Relaxed structures from a DFT study of these cases:
- a 2-atom W cluster on monolayer MoTe2
- a single W adatom on monolayer MoTe2
- a 3-atom W cluster on monolayer MoTe2
- a 4-atom W cluster on monolayer MoTe2
- a 5-atom W cluster on monolayer MoTe2
- a 6-atom W cluster on monolayer MoTe2

They can include metastable forms and reference structures, such as a clean host or a free molecule. Learned potentials proposed many of the starting structures, and made any amorphous part.

A slab (Mo16Te32W3), relaxed in r2SCAN+rVV10:
51
Lattice="14.1584 0 0 7.0792 12.2615 0 0 0 22.1" pbc="T T F"
Te 1.774 1.03 1.966
Te 5.326 1.013 2.048
Te 12.401 1.032 1.953
Te 3.539 4.093 1.989
Te 7.065 4.088 1.993
Te 10.62 4.088 1.971
Te 14.153 4.095 2.011
Te 5.305 7.149 1.978
Te 8.845 7.139 1.99
Te 12.388 7.165 2
Te 15.922 7.171 2.007
Te 7.076 10.21 1.982
Te 10.621 10.201 1.965
Te 17.693 10.193 1.966
Te 8.832 1.003 2.081
Te 14.156 10.251 2.069
Mo 14.161 0.014 3.756
Mo 1.781 3.061 3.787
Mo 5.299 3.094 3.798
Mo 8.861 3.125 3.789
Mo 12.367 3.053 3.785
Mo 7.058 6.138 3.779
Mo 10.624 6.115 3.783
Mo 14.155 6.149 3.799
Mo 17.699 6.137 3.785
Mo 8.859 9.195 3.771
Mo 12.347 9.199 3.805
Mo 15.963 9.206 3.818
Mo 19.452 9.187 3.776
Mo 10.576 12.221 3.767
Mo 17.789 12.203 3.764
Mo 14.128 12.259 3.889
Te 7.08 10.219 5.548
Te 1.748 1.013 5.571
Te 12.433 1.011 5.582
Te 5.165 1.071 5.621
Te 9.055 1.069 5.599
Te 3.524 4.112 5.591
Te 7.084 4.085 5.612
Te 10.625 4.102 5.603
Te 14.151 4.083 5.571
Te 12.368 7.141 5.591
Te 15.94 7.143 5.594
Te 5.308 7.161 5.585
Te 8.843 7.156 5.564
Te 14.15 10.125 5.649
Te 10.586 10.212 5.603
Te 17.728 10.213 5.613
W 7.104 0.149 7.186
W 6.644 2.473 7.908
W 8.665 1.639 8.232

A slab (Mo16Te32W3, net moment 2 μB), relaxed in r2SCAN+rVV10:
51
Lattice="14.1584 0 0 7.0792 12.2615 0 0 0 22.1" pbc="T T F"
Te 1.772 1.012 1.959
Te 5.311 1.018 1.969
Te 8.841 1.036 1.986
Te 12.387 1.034 1.98
Te 7.08 4.094 1.99
Te 10.617 4.094 1.984
Te 14.146 4.105 1.973
Te 8.841 7.149 1.993
Te 12.408 7.146 2.001
Te 7.087 10.217 1.96
Te 10.626 10.216 2.007
Te 14.162 10.214 1.983
Te 17.688 10.236 1.958
Te 3.532 4.094 2.063
Te 5.276 7.141 2.074
Te 15.98 7.136 2.1
Mo 3.543 0.019 3.783
Mo 10.616 0 3.767
Mo 5.346 3.024 3.792
Mo 15.847 3.023 3.774
Mo 8.856 3.081 3.78
Mo 12.393 3.083 3.779
Mo 7.105 6.107 3.803
Mo 10.621 6.135 3.784
Mo 14.135 6.094 3.82
Mo 8.835 9.196 3.785
Mo 12.408 9.188 3.793
Mo 15.945 9.277 3.797
Mo 19.457 9.288 3.771
Mo 7.091 12.251 3.757
Mo 14.144 12.257 3.776
Mo 3.565 6.08 3.915
Te 12.39 1.024 5.55
Te 1.741 0.983 5.58
Te 5.326 0.993 5.594
Te 8.855 1.025 5.559
Te 3.503 3.849 5.621
Te 7.072 4.079 5.617
Te 10.624 4.087 5.579
Te 14.137 4.065 5.616
Te 8.87 7.154 5.587
Te 12.37 7.151 5.596
Te 15.859 7.227 5.614
Te 5.413 7.268 5.607
Te 7.089 10.248 5.579
Te 10.62 10.222 5.567
Te 14.151 10.244 5.594
Te 17.705 10.266 5.601
W 3.646 6.037 7.197
W 5.841 5.249 7.905
W 4.097 3.963 8.339

A slab (Mo16Te32W3), relaxed in r2SCAN+rVV10:
51
Lattice="14.1584 0 0 7.0792 12.2615 0 0 0 22.1" pbc="T T F"
Te 12.334 1.065 1.942
Te 8.859 7.083 1.943
Te 1.788 1.042 1.999
Te 5.339 1.039 1.979
Te 8.854 1.02 2.04
Te 3.539 4.082 1.996
Te 7.08 4.092 2.04
Te 10.621 4.089 2.039
Te 14.137 4.085 2.01
Te 5.316 7.126 1.966
Te 12.376 7.135 2.01
Te 15.923 7.15 2.024
Te 7.107 10.234 2.034
Te 10.645 10.223 1.999
Te 14.154 10.22 1.996
Te 17.678 10.236 1.966
Mo 14.069 0.144 3.746
Mo 8.929 9.047 3.747
Mo 19.384 9.148 3.747
Mo 3.595 0.032 3.786
Mo 12.387 3.041 3.824
Mo 5.294 3.05 3.808
Mo 8.856 3.07 3.825
Mo 15.917 3.102 3.794
Mo 3.568 6.117 3.79
Mo 10.597 6.142 3.824
Mo 14.136 6.118 3.808
Mo 7.088 6.173 3.809
Mo 12.415 9.168 3.794
Mo 15.931 9.228 3.79
Mo 17.739 12.248 3.809
Mo 14.138 12.256 3.808
Te 7.07 10.213 5.383
Te 1.783 1.02 5.546
Te 10.625 10.23 5.546
Te 5.326 1.031 5.621
Te 8.854 1.004 5.59
Te 3.534 4.096 5.599
Te 7.066 4.101 5.59
Te 10.624 4.09 5.613
Te 14.157 4.091 5.613
Te 12.391 7.149 5.613
Te 5.298 7.163 5.598
Te 15.935 7.157 5.566
Te 14.163 10.209 5.599
Te 17.701 10.203 5.598
Te 12.382 1.018 5.675
Te 8.842 7.149 5.675
W 8.744 9.819 7.613
W 7.569 11.857 7.615
W 8.758 11.183 9.455

A slab (Mo16Te32W3, net moment 2 μB), relaxed in r2SCAN+rVV10:
51
Lattice="14.1584 0 0 7.0792 12.2615 0 0 0 22.1" pbc="T T F"
Te 1.775 1.021 1.983
Te 12.383 1.019 1.988
Te 3.542 4.084 1.982
Te 7.085 4.099 1.973
Te 10.617 4.084 1.986
Te 14.16 4.086 2.001
Te 5.309 7.156 1.99
Te 8.846 7.155 1.989
Te 12.39 7.155 1.986
Te 15.928 7.159 1.989
Te 7.077 10.216 1.99
Te 10.611 10.208 1.972
Te 17.699 10.217 1.981
Te 5.345 1.001 2.06
Te 8.835 1.015 2.055
Te 14.157 10.233 2.053
Mo 0.002 0.005 3.777
Mo 1.781 3.059 3.788
Mo 5.333 3.12 3.783
Mo 8.83 3.12 3.796
Mo 12.381 3.061 3.788
Mo 7.077 6.126 3.784
Mo 10.622 6.128 3.776
Mo 14.159 6.14 3.788
Mo 17.694 6.127 3.777
Mo 8.854 9.201 3.785
Mo 12.332 9.186 3.795
Mo 15.972 9.188 3.794
Mo 19.459 9.201 3.786
Mo 10.585 12.212 3.785
Mo 17.727 12.227 3.794
Mo 14.183 12.245 3.874
Te 1.759 1.015 5.58
Te 12.411 1.018 5.583
Te 5.207 1.081 5.617
Te 8.948 1.105 5.621
Te 3.54 4.1 5.58
Te 7.073 4.111 5.611
Te 10.63 4.112 5.583
Te 14.162 4.086 5.575
Te 12.372 7.131 5.582
Te 15.942 7.136 5.583
Te 5.308 7.155 5.572
Te 8.847 7.154 5.57
Te 14.134 10.091 5.618
Te 7.077 10.219 5.572
Te 10.597 10.211 5.612
Te 17.711 10.21 5.613
W 14.169 12.256 7.201
W 5.445 0.981 8.603
W 7.133 0.008 9.624

A slab (Mo16Te32W3), relaxed in PBEsol:
51
Lattice="13.9651 0 0 6.9826 12.0942 0 0 0 21.7983" pbc="T T F"
Te 1.752 1.014 1.895
Te 12.231 1.022 1.883
Te 3.492 4.039 1.924
Te 6.971 4.033 1.926
Te 10.482 4.041 1.89
Te 5.235 7.047 1.914
Te 8.722 7.034 1.935
Te 12.217 7.071 1.95
Te 17.443 10.049 1.897
Te 6.973 10.07 1.935
Te 10.477 10.063 1.901
Te 5.252 0.996 1.986
Te 8.708 1.003 2.04
Te 13.959 4.035 1.965
Te 15.708 7.077 1.959
Te 13.96 10.101 1.983
Mo 13.969 0.033 3.703
Mo 1.769 3.005 3.736
Mo 12.173 3.007 3.737
Mo 5.229 3.054 3.743
Mo 8.762 3.128 3.743
Mo 3.506 6.049 3.737
Mo 6.955 6.047 3.731
Mo 10.478 6.017 3.734
Mo 8.747 9.065 3.719
Mo 19.165 9.051 3.725
Mo 17.567 12.024 3.707
Mo 10.421 12.052 3.717
Mo 13.96 6.068 3.752
Mo 12.191 9.091 3.758
Mo 15.73 9.102 3.771
Mo 13.922 12.05 3.824
Te 1.723 0.995 5.538
Te 12.263 0.995 5.547
Te 5.103 1.053 5.545
Te 8.947 1.077 5.501
Te 13.957 4.02 5.52
Te 12.196 7.048 5.548
Te 15.727 7.05 5.548
Te 8.72 7.057 5.522
Te 6.978 10.081 5.491
Te 6.985 4.019 5.58
Te 3.481 4.051 5.553
Te 10.486 4.053 5.59
Te 5.237 7.063 5.552
Te 13.948 9.977 5.633
Te 10.439 10.075 5.566
Te 17.479 10.078 5.581
W 7.061 0.186 7.137
W 6.627 2.433 7.905
W 8.682 1.634 8.155

A slab (Mo16Te32W3), relaxed in rev-vdW-DF2:
51
Lattice="14.1524 0 0 7.0762 12.2564 0 0 0 22.0907" pbc="T T F"
Te 1.77 1.029 1.934
Te 12.394 1.034 1.93
Te 10.619 4.095 1.945
Te 10.616 10.193 1.946
Te 5.321 1.014 2.025
Te 3.538 4.094 1.967
Te 7.068 4.088 1.979
Te 14.147 4.091 2.005
Te 5.305 7.141 1.967
Te 8.838 7.13 1.978
Te 12.383 7.163 1.994
Te 15.92 7.172 2.007
Te 7.066 10.205 1.982
Te 14.145 10.225 2.009
Te 17.677 10.187 1.952
Te 8.832 1.022 2.07
Mo 14.158 0.033 3.754
Mo 1.79 3.046 3.784
Mo 5.297 3.101 3.796
Mo 12.345 3.05 3.788
Mo 8.877 3.159 3.804
Mo 3.55 6.127 3.792
Mo 7.054 6.129 3.788
Mo 10.617 6.107 3.786
Mo 14.148 6.146 3.803
Mo 8.861 9.181 3.772
Mo 12.364 9.211 3.807
Mo 15.926 9.226 3.822
Mo 19.425 9.172 3.782
Mo 10.555 12.214 3.758
Mo 14.123 12.197 3.846
Mo 17.794 12.199 3.76
Te 1.751 1.01 5.593
Te 5.194 1.048 5.566
Te 12.428 1.01 5.601
Te 9.059 1.095 5.576
Te 3.522 4.101 5.613
Te 7.07 4.069 5.641
Te 10.633 4.113 5.64
Te 14.148 4.075 5.579
Te 12.364 7.145 5.605
Te 15.934 7.148 5.605
Te 5.305 7.155 5.612
Te 8.839 7.151 5.588
Te 7.073 10.217 5.551
Te 10.582 10.211 5.614
Te 17.71 10.214 5.632
Te 14.13 10.129 5.695
W 7.169 0.222 7.237
W 6.777 2.441 8.065
W 8.829 1.597 8.319

A slab (Mo16Te32W3), relaxed in PBEsol:
51
Lattice="13.9651 0 0 6.9826 12.0942 0 0 0 21.7983" pbc="T T F"
Te 1.763 1.024 1.921
Te 5.258 1.02 1.933
Te 12.209 1.024 1.914
Te 3.491 4.018 1.922
Te 13.949 4.026 1.939
Te 5.238 7.014 1.892
Te 8.737 7.038 1.913
Te 12.207 7.044 1.939
Te 10.497 10.085 1.922
Te 13.953 10.085 1.922
Te 17.421 10.1 1.892
Te 8.746 1.013 1.978
Te 6.995 4.044 1.978
Te 10.495 4.043 1.999
Te 15.701 7.049 1.959
Te 6.974 10.074 1.961
Mo 3.501 0.006 3.73
Mo 13.951 0.07 3.703
Mo 5.222 3.024 3.75
Mo 15.702 3.047 3.736
Mo 3.519 6.022 3.727
Mo 13.937 6.031 3.75
Mo 8.782 9.023 3.703
Mo 19.092 9.007 3.688
Mo 12.236 9.051 3.736
Mo 15.702 9.107 3.727
Mo 13.958 12.081 3.75
Mo 8.74 3.03 3.775
Mo 12.258 2.989 3.776
Mo 6.984 6.104 3.758
Mo 10.464 6.097 3.775
Mo 17.506 12.067 3.758
Te 6.886 10.023 5.412
Te 1.77 1.007 5.533
Te 5.247 1.014 5.55
Te 8.743 0.99 5.546
Te 6.974 4.054 5.546
Te 15.714 7.057 5.508
Te 10.485 10.1 5.533
Te 12.255 0.964 5.617
Te 3.483 4.037 5.554
Te 10.498 4.045 5.557
Te 13.98 4.037 5.577
Te 5.21 7.052 5.561
Te 8.709 7.107 5.617
Te 12.232 7.064 5.577
Te 13.966 10.069 5.555
Te 17.441 10.057 5.561
W 8.585 9.624 7.522
W 7.391 11.693 7.522
W 8.322 10.851 9.428

A slab (Mo16Te32W3), relaxed in rev-vdW-DF2:
51
Lattice="14.1524 0 0 7.0762 12.2564 0 0 0 22.0907" pbc="T T F"
Te 5.304 7.116 1.941
Te 17.66 10.229 1.94
Te 1.787 1.039 1.964
Te 5.325 1.031 1.982
Te 8.86 1.025 2.017
Te 12.373 1.035 1.963
Te 3.539 4.074 1.972
Te 7.086 4.097 2.016
Te 10.63 4.095 2.033
Te 14.14 4.083 1.98
Te 8.852 7.134 1.963
Te 12.375 7.14 1.98
Te 15.913 7.144 2.003
Te 7.069 10.209 2.001
Te 10.638 10.221 1.965
Te 14.144 10.22 1.972
Mo 19.355 9.132 3.747
Mo 3.542 0.003 3.782
Mo 14.148 0.069 3.753
Mo 12.416 3.041 3.819
Mo 5.299 3.065 3.802
Mo 8.853 3.069 3.821
Mo 15.91 3.087 3.786
Mo 3.563 6.107 3.782
Mo 14.126 6.113 3.8
Mo 7.071 6.174 3.807
Mo 10.61 6.168 3.819
Mo 8.903 9.153 3.753
Mo 12.398 9.171 3.786
Mo 15.916 9.225 3.782
Mo 14.148 12.248 3.802
Mo 17.727 12.229 3.807
Te 6.995 10.167 5.479
Te 1.79 1.021 5.595
Te 5.315 1.026 5.607
Te 8.859 1.008 5.607
Te 3.531 4.089 5.609
Te 7.07 4.105 5.607
Te 10.634 4.097 5.613
Te 14.163 4.091 5.632
Te 5.281 7.145 5.62
Te 12.393 7.156 5.632
Te 15.924 7.151 5.569
Te 10.624 10.232 5.594
Te 14.152 10.205 5.609
Te 17.674 10.194 5.62
Te 12.415 0.989 5.654
Te 8.833 7.192 5.655
W 8.707 9.776 7.648
W 7.514 11.843 7.649
W 8.468 11.015 9.559

A slab (Mo16Te32W4), relaxed in r2SCAN+rVV10:
52
Lattice="14.1584 0 0 7.0792 12.2615 0 0 0 22.1" pbc="T T F"
Te 8.846 1.024 1.984
Te 12.393 1.023 1.984
Te 3.54 4.1 1.971
Te 7.082 4.082 1.974
Te 10.62 4.084 2.013
Te 14.159 4.083 1.977
Te 5.317 7.157 1.977
Te 8.849 7.155 1.984
Te 12.391 7.154 1.982
Te 15.919 7.159 1.975
Te 7.079 10.22 1.978
Te 14.159 10.219 1.982
Te 17.697 10.223 1.986
Te 1.798 0.999 2.068
Te 5.281 1 2.07
Te 10.62 10.245 2.085
Mo 10.619 0.014 3.778
Mo 5.307 3.108 3.776
Mo 8.831 3.056 3.79
Mo 12.408 3.055 3.791
Mo 15.932 3.105 3.778
Mo 7.086 6.119 3.774
Mo 14.152 6.123 3.775
Mo 10.621 6.151 3.788
Mo 17.693 6.152 3.759
Mo 5.317 9.203 3.775
Mo 8.79 9.168 3.8
Mo 12.446 9.163 3.802
Mo 15.921 9.199 3.777
Mo 14.202 12.237 3.797
Mo 21.195 12.238 3.797
Mo 3.537 0.012 3.913
Te 8.875 1.021 5.595
Te 12.364 1.021 5.595
Te 1.644 1.093 5.649
Te 5.436 1.095 5.646
Te 3.54 4.119 5.574
Te 7.072 4.1 5.585
Te 10.62 4.088 5.57
Te 14.167 4.102 5.583
Te 8.83 7.122 5.59
Te 12.408 7.12 5.596
Te 5.304 7.157 5.561
Te 15.93 7.156 5.569
Te 10.617 10.079 5.569
Te 7.049 10.205 5.609
Te 14.186 10.203 5.608
Te 17.698 10.216 5.563
W 10.62 12.206 7.369
W 2.178 1.718 8.251
W 4.897 1.725 8.251
W 3.534 3.579 8.351

A slab (Mo16Te32W4), relaxed in r2SCAN+rVV10:
52
Lattice="14.1584 0 0 7.0792 12.2615 0 0 0 22.1" pbc="T T F"
Te 10.545 4.131 1.893
Te 14.216 4.132 1.936
Te 7.088 10.151 1.946
Te 5.296 1 2.043
Te 8.842 1.012 2.01
Te 3.547 4.071 2.01
Te 7.076 4.056 2.039
Te 5.307 7.128 1.988
Te 8.828 7.154 1.969
Te 12.377 7.167 1.998
Te 15.947 7.17 1.981
Te 10.609 10.229 2.007
Te 14.157 10.239 2.012
Te 17.715 10.214 2.008
Te 1.751 1.023 2.063
Te 12.424 1.045 2.077
Mo 12.342 3.323 3.699
Mo 7.091 -0.001 3.836
Mo 5.287 3.043 3.826
Mo 8.911 3.056 3.802
Mo 15.918 3.125 3.818
Mo 3.539 6.119 3.794
Mo 7.082 6.135 3.79
Mo 10.569 6.117 3.76
Mo 14.18 6.145 3.764
Mo 5.344 9.171 3.78
Mo 8.852 9.172 3.793
Mo 12.379 9.212 3.797
Mo 15.917 9.196 3.793
Mo 7.136 12.068 3.807
Mo 10.612 12.231 3.838
Mo 17.637 12.239 3.799
Te 12.446 1.24 5.356
Te 12.374 7.144 5.542
Te 1.766 1.026 5.644
Te 5.299 1.005 5.625
Te 3.538 4.099 5.618
Te 7.096 4.082 5.575
Te 10.614 4.142 5.612
Te 14.148 4.149 5.587
Te 5.307 7.116 5.583
Te 8.859 7.128 5.587
Te 15.919 7.148 5.58
Te 17.716 10.149 5.582
Te 10.613 10.186 5.614
Te 14.155 10.2 5.608
Te 8.845 1.03 5.671
Te 7.09 10.074 5.654
W 10.993 0.069 7.221
W 13.803 0.035 7.27
W 12.374 1.117 8.915
W 19.439 11.087 8.856

A slab (Mo16Te32W4), relaxed in r2SCAN+rVV10:
52
Lattice="14.1584 0 0 7.0792 12.2615 0 0 0 22.1" pbc="T T F"
Te 1.754 1.031 2.012
Te 5.327 1.032 2.009
Te 8.878 1.024 1.992
Te 12.407 1.018 2.032
Te 3.507 4.105 1.978
Te 7.107 4.104 1.957
Te 10.637 4.077 2.035
Te 14.171 4.074 2.033
Te 8.85 7.12 1.958
Te 12.401 7.127 1.993
Te 5.306 7.154 2.01
Te 15.914 7.162 2.015
Te 7.046 10.239 1.978
Te 10.618 10.197 2.008
Te 14.178 10.207 1.969
Te 17.682 10.226 2.015
Mo 5.317 3.164 3.742
Mo 8.767 9.142 3.742
Mo 3.509 0.016 3.785
Mo 10.624 0.011 3.815
Mo 1.793 3.065 3.827
Mo 8.827 3.06 3.798
Mo 12.412 3.052 3.83
Mo 7.103 6.117 3.784
Mo 14.152 6.122 3.816
Mo 17.681 6.127 3.793
Mo 10.612 6.152 3.799
Mo 12.448 9.169 3.774
Mo 15.912 9.205 3.8
Mo 19.463 9.212 3.793
Mo 7.091 12.242 3.828
Mo 14.213 12.223 3.775
Te 5.336 1.08 5.438
Te 10.582 10.164 5.439
Te 8.848 1.022 5.601
Te 12.394 1.01 5.621
Te 3.561 4.109 5.605
Te 7.074 4.096 5.596
Te 10.611 4.09 5.584
Te 14.171 4.089 5.621
Te 5.311 7.152 5.568
Te 8.84 7.154 5.595
Te 12.387 7.155 5.601
Te 15.926 7.16 5.6
Te 7.071 10.188 5.604
Te 17.691 10.216 5.599
Te 1.79 1.011 5.664
Te 14.085 10.26 5.689
W 3.167 0.217 8.088
W 5.29 1.158 8.097
W 10.494 10.169 8.099
W 12.618 11.11 8.061

A slab (Mo16Te32W4), relaxed in r2SCAN+rVV10:
52
Lattice="14.1584 0 0 7.0792 12.2615 0 0 0 22.1" pbc="T T F"
Te 1.788 1.032 1.973
Te 5.319 1.016 2.028
Te 8.853 1.017 2.02
Te 12.366 1.036 1.977
Te 3.54 4.067 1.973
Te 7.087 4.072 1.999
Te 10.608 4.089 2.006
Te 14.155 4.089 2.003
Te 5.305 7.135 2.006
Te 8.858 7.147 1.986
Te 12.381 7.161 2.006
Te 15.905 7.165 1.977
Te 7.091 10.231 2.006
Te 10.635 10.219 1.999
Te 14.164 10.217 2.02
Te 17.69 10.222 2.006
Mo 10.637 0.004 3.806
Mo 14.159 0.069 3.758
Mo 1.785 3.057 3.785
Mo 5.307 3.082 3.801
Mo 8.843 3.061 3.812
Mo 12.379 3.061 3.79
Mo 7.112 6.111 3.789
Mo 10.615 6.133 3.791
Mo 14.157 6.141 3.79
Mo 17.639 6.097 3.759
Mo 8.882 9.177 3.789
Mo 12.389 9.203 3.812
Mo 15.932 9.179 3.807
Mo 19.455 9.204 3.784
Mo 10.603 12.255 3.801
Mo 14.173 12.253 3.819
Te 5.28 7.114 5.5
Te 7.097 10.263 5.499
Te 1.765 1.031 5.591
Te 5.305 1.024 5.589
Te 8.861 1.02 5.609
Te 12.401 1.037 5.6
Te 3.529 4.087 5.591
Te 7.081 4.089 5.607
Te 10.623 4.092 5.594
Te 14.159 4.087 5.572
Te 12.387 7.147 5.594
Te 15.92 7.135 5.6
Te 8.819 7.17 5.645
Te 10.618 10.215 5.606
Te 14.166 10.209 5.61
Te 17.722 10.204 5.629
W 5.483 7.533 8.164
W 7.799 7.759 8.229
W 18.68 9.656 8.235
W 6.841 9.879 8.163

A slab (Mo16Te32W4), relaxed in r2SCAN+rVV10:
52
Lattice="14.1584 0 0 7.0792 12.2615 0 0 0 22.1" pbc="T T F"
Te 12.383 7.092 1.932
Te 14.209 10.253 1.932
Te 1.765 1.03 2.002
Te 5.308 1.029 2.021
Te 8.828 1.035 2.029
Te 12.375 1.03 1.991
Te 3.556 4.082 1.995
Te 7.065 4.095 2.043
Te 10.597 4.099 2.029
Te 14.152 4.068 1.969
Te 5.322 7.141 1.994
Te 15.939 7.146 1.986
Te 8.841 7.151 2.022
Te 7.069 10.218 2.002
Te 17.711 10.233 1.969
Te 10.614 10.221 2.054
Mo 12.531 9.115 3.698
Mo 14.147 0.006 3.781
Mo 3.54 0.07 3.805
Mo 5.287 3.062 3.83
Mo 8.832 3.075 3.829
Mo 12.391 3.07 3.792
Mo 15.932 3.097 3.78
Mo 3.555 6.123 3.788
Mo 14.143 6.106 3.757
Mo 7.069 6.153 3.829
Mo 10.631 6.164 3.812
Mo 8.788 9.163 3.804
Mo 15.941 9.222 3.757
Mo 19.442 9.175 3.78
Mo 14.136 12.234 3.812
Mo 17.695 12.258 3.792
Te 15.92 7.157 5.541
Te 10.81 10.108 5.469
Te 8.844 1.008 5.595
Te 12.368 1.034 5.583
Te 1.708 1.072 5.597
Te 3.519 4.102 5.607
Te 7.06 4.099 5.617
Te 10.628 4.099 5.595
Te 14.156 4.103 5.579
Te 12.432 7.141 5.58
Te 5.286 7.163 5.608
Te 7.004 10.246 5.595
Te 14.191 10.186 5.581
Te 17.683 10.211 5.578
Te 5.312 1.043 5.689
Te 8.831 7.141 5.689
W 9.001 9.477 7.227
W 10.453 11.989 7.228
W 8.561 11.407 8.706
W 10.527 10.27 8.957

A slab (Mo16Te32W4), relaxed in r2SCAN+rVV10:
52
Lattice="14.1584 0 0 7.0792 12.2615 0 0 0 22.1" pbc="T T F"
Te 3.541 3.87 1.72
Te 5.457 7.204 1.821
Te 14.015 10.304 1.75
Te 1.727 0.985 1.921
Te 5.284 0.985 1.858
Te 7.1 4.069 1.948
Te 14.174 4.132 1.949
Te 7.085 10.229 1.94
Te 10.585 10.208 1.933
Te 17.718 10.248 1.911
Te 8.853 1.017 1.961
Te 12.369 1.05 1.986
Te 10.667 4.103 1.96
Te 8.911 7.129 1.965
Te 12.463 7.172 1.975
Te 16.059 7.209 2.02
Mo 3.822 5.846 3.465
Mo 15.736 9.459 3.611
Mo 3.537 0.011 3.705
Mo 7 0.001 3.694
Mo 1.793 3.046 3.688
Mo 5.29 2.966 3.676
Mo 8.891 3.074 3.744
Mo 7.09 6.137 3.72
Mo 5.345 9.203 3.742
Mo 8.837 9.191 3.745
Mo 12.409 9.282 3.715
Mo 12.413 3.112 3.774
Mo 10.679 6.115 3.769
Mo 14.265 6.16 3.757
Mo 17.687 12.23 3.752
Mo 21.226 12.253 3.753
W 16.671 7.488 4.832
Te 3.555 4.073 5.44
Te 1.774 1.022 5.506
Te 5.29 1.006 5.528
Te 8.808 1.005 5.502
Te 12.371 1.021 5.542
Te 7.062 4.053 5.48
Te 5.267 7.144 5.502
Te 8.862 7.135 5.53
Te 12.455 7.234 5.518
Te 10.606 10.24 5.511
Te 10.638 4.09 5.578
Te 14.275 4.136 5.554
Te 17.633 10.119 5.552
Te 7.085 10.222 5.553
Te 14.11 10.277 5.568
W 15.041 6.677 6.583
W 17.33 7.474 7.431
W 16.63 5.306 7.702
Te 15.412 7.151 9.325

A slab (Mo16Te32W4), relaxed in PBEsol:
52
Lattice="13.9651 0 0 6.9826 12.0942 0 0 0 21.7983" pbc="T T F"
Te 8.751 1.008 1.928
Te 3.457 4.047 1.915
Te 7.011 4.047 1.895
Te 8.729 7.023 1.896
Te 12.231 7.035 1.928
Te 5.237 7.055 1.949
Te 6.952 10.101 1.915
Te 13.983 10.068 1.902
Te 1.731 1.016 1.952
Te 5.253 1.012 1.955
Te 12.232 1.001 1.968
Te 10.49 4.022 1.972
Te 13.977 4.024 1.968
Te 15.702 7.069 1.954
Te 10.478 10.063 1.954
Te 17.44 10.079 1.954
Mo 3.462 0.016 3.744
Mo 8.705 3.017 3.744
Mo 5.243 3.115 3.689
Mo 7.008 6.033 3.732
Mo 17.444 6.041 3.741
Mo 10.468 6.071 3.745
Mo 8.653 9.02 3.69
Mo 12.283 9.052 3.725
Mo 19.202 9.084 3.741
Mo 14.014 12.048 3.726
Mo 10.473 0 3.76
Mo 1.764 3.022 3.774
Mo 12.241 3.011 3.772
Mo 13.965 6.048 3.76
Mo 15.687 9.084 3.754
Mo 6.993 12.08 3.775
Te 5.262 1.063 5.413
Te 10.44 10.029 5.414
Te 10.467 4.035 5.537
Te 5.242 7.052 5.526
Te 1.753 1.004 5.619
Te 8.725 1.008 5.559
Te 12.217 0.996 5.574
Te 3.515 4.045 5.563
Te 6.975 4.035 5.554
Te 13.975 4.039 5.574
Te 8.721 7.06 5.554
Te 12.218 7.058 5.558
Te 15.715 7.062 5.557
Te 6.983 10.051 5.563
Te 13.9 10.115 5.631
Te 17.452 10.072 5.557
W 3.068 0.247 8.039
W 12.418 10.974 7.994
W 5.183 1.186 8.068
W 10.295 10.04 8.069

A slab (Mo16Te32W4), relaxed in rev-vdW-DF2:
52
Lattice="14.1524 0 0 7.0762 12.2564 0 0 0 22.0907" pbc="T T F"
Te 7.101 4.098 1.94
Te 8.847 7.122 1.94
Te 14.169 10.204 1.946
Te 1.757 1.028 1.997
Te 5.322 1.03 1.999
Te 8.869 1.021 1.974
Te 12.397 1.015 2.011
Te 3.507 4.1 1.962
Te 10.631 4.076 2.014
Te 14.165 4.077 2.011
Te 12.395 7.129 1.974
Te 5.306 7.15 1.989
Te 15.911 7.163 1.996
Te 7.048 10.233 1.962
Te 10.614 10.197 1.999
Te 17.674 10.216 1.996
Mo 5.315 3.156 3.746
Mo 8.769 9.14 3.746
Mo 3.51 0.016 3.795
Mo 10.616 0 3.809
Mo 1.787 3.062 3.824
Mo 8.823 3.059 3.794
Mo 12.405 3.051 3.822
Mo 7.1 6.114 3.779
Mo 10.608 6.149 3.794
Mo 14.153 6.127 3.809
Mo 17.678 6.125 3.789
Mo 12.447 9.176 3.775
Mo 15.897 9.206 3.801
Mo 19.456 9.205 3.789
Mo 7.087 12.242 3.824
Mo 14.199 12.21 3.775
Te 5.334 1.076 5.473
Te 10.58 10.163 5.473
Te 8.844 1.02 5.612
Te 12.383 1.01 5.631
Te 3.557 4.106 5.617
Te 7.074 4.095 5.61
Te 10.609 4.088 5.595
Te 14.162 4.091 5.631
Te 5.311 7.147 5.581
Te 8.836 7.147 5.609
Te 12.384 7.152 5.611
Te 15.924 7.158 5.613
Te 7.068 10.187 5.617
Te 17.684 10.207 5.613
Te 1.78 1.015 5.679
Te 14.087 10.251 5.691
W 3.131 0.236 8.134
W 12.588 11.118 8.104
W 5.258 1.18 8.165
W 10.454 10.179 8.166

A slab (Mo16Te32W4), relaxed in PBEsol:
52
Lattice="13.9651 0 0 6.9826 12.0942 0 0 0 21.7983" pbc="T T F"
Te 1.743 1.016 1.94
Te 12.21 1.013 1.931
Te 3.506 4.026 1.932
Te 13.964 4.011 1.906
Te 5.249 7.046 1.931
Te 12.216 6.992 1.862
Te 15.721 7.049 1.929
Te 6.974 10.077 1.94
Te 14.018 10.113 1.862
Te 17.473 10.09 1.906
Te 5.23 1.013 1.956
Te 8.705 1.019 1.967
Te 6.966 4.041 1.982
Te 10.453 4.046 1.967
Te 8.72 7.058 1.956
Te 10.467 10.083 2.021
Mo 12.381 8.978 3.647
Mo 13.96 0.003 3.731
Mo 12.226 3.03 3.736
Mo 15.716 3.051 3.731
Mo 3.508 6.038 3.736
Mo 13.944 6.022 3.703
Mo 15.722 9.101 3.703
Mo 19.181 9.052 3.731
Mo 17.455 12.085 3.736
Mo 3.486 0.088 3.766
Mo 5.209 3.017 3.775
Mo 8.712 3.033 3.773
Mo 6.974 6.075 3.775
Mo 10.49 6.09 3.756
Mo 8.649 9.031 3.766
Mo 13.936 12.059 3.756
Te 10.667 9.967 5.396
Te 8.723 0.991 5.545
Te 12.196 1.022 5.536
Te 10.486 4.044 5.545
Te 13.963 4.049 5.537
Te 12.263 7.041 5.547
Te 15.701 7.06 5.494
Te 13.999 10.048 5.547
Te 17.44 10.071 5.536
Te 5.254 1.035 5.648
Te 1.671 1.066 5.57
Te 3.471 4.044 5.568
Te 6.962 4.043 5.567
Te 8.713 7.027 5.648
Te 5.216 7.067 5.569
Te 6.894 10.114 5.57
W 8.89 9.326 7.179
W 10.334 11.826 7.179
W 8.45 11.247 8.677
W 10.421 10.109 8.91
